Relaxed crystal structures

BaZn(CO3)2 (R-3), relaxed in r2SCAN+rVV10:
{"group": "R-3", "cell": {"a": 5.009, "c": 16.801}, "sites": [["Ba", "3a", 0, 0, 0], ["Zn", "3b", 0, 0, 0.5], ["C", "6c", 0, 0, 0.2387], ["O", "18f", 0.0427, 0.4718, 0.9079]]}

SrZn(CO3)2 (R-3), relaxed in r2SCAN+rVV10:
{"group": "R-3", "cell": {"a": 4.897, "c": 16.465}, "sites": [["Sr", "3a", 0, 0, 0], ["Zn", "3b", 0, 0, 0.5], ["C", "6c", 0, 0, 0.2393], ["O", "18f", 0.051, 0.2843, 0.2412]]}

CaMg3(CO3)4 (R32), relaxed in r2SCAN+rVV10:
{"group": "R32", "cell": {"a": 9.488, "c": 7.716}, "sites": [["Ca", "3a", 0, 0, 0], ["Mg", "9d", 0.544, 0, 0], ["C", "3b", 0, 0, 0.5], ["C", "9e", 0.455, 0, 0.5], ["O", "9e", 0.5908, 0, 0.5], ["O", "9e", 0.8646, 0, 0.5], ["O", "18f", 0.0111, 0.209, 0.1826]]}

SrCa(CO3)2 (Pmc21), relaxed in r2SCAN+rVV10:
{"group": "Pmc2_1", "cell": {"a": 5.016, "b": 8.133, "c": 5.804}, "sites": [["Sr", "2a", 0, 0.1682, 0.758], ["Ca", "2b", 0.5, 0.3348, 0.2414], ["C", "2a", 0, 0.5168, 0.9112], ["C", "2b", 0.5, 0.9936, 0.0886], ["O", "2a", 0, 0.6729, 0.8842], ["O", "2b", 0.5, 0.8354, 0.087], ["O", "4c", 0.2236, 0.4382, 0.9184], ["O", "4c", 0.2798, 0.0742, 0.0958]]}

NaLa(CO3)2 (Pmc21), relaxed in r2SCAN+rVV10:
{"group": "Pmc2_1", "cell": {"a": 5.041, "b": 8.24, "c": 5.849}, "sites": [["Na", "2a", 0, 0.1373, 0.758], ["La", "2b", 0.5, 0.3193, 0.2299], ["C", "2a", 0, 0.5179, 0.9029], ["C", "2b", 0.5, 0.988, 0.0836], ["O", "2a", 0, 0.6713, 0.8678], ["O", "2b", 0.5, 0.8322, 0.0819], ["O", "4c", 0.2226, 0.4416, 0.9144], ["O", "4c", 0.2806, 0.068, 0.0893]]}

BaZn(CO3)2 (R3), relaxed in r2SCAN+rVV10:
{"group": "R3", "cell": {"a": 4.996, "c": 16.828}, "sites": [["Ba", "3a", 0, 0, 0.006], ["Zn", "3a", 0, 0, 0.4997], ["C", "3a", 0, 0, 0.2329], ["C", "3a", 0, 0, 0.7559], ["O", "9b", 0.7175, 0.7785, 0.2347], ["O", "9b", 0.296, 0.1674, 0.7528]]}
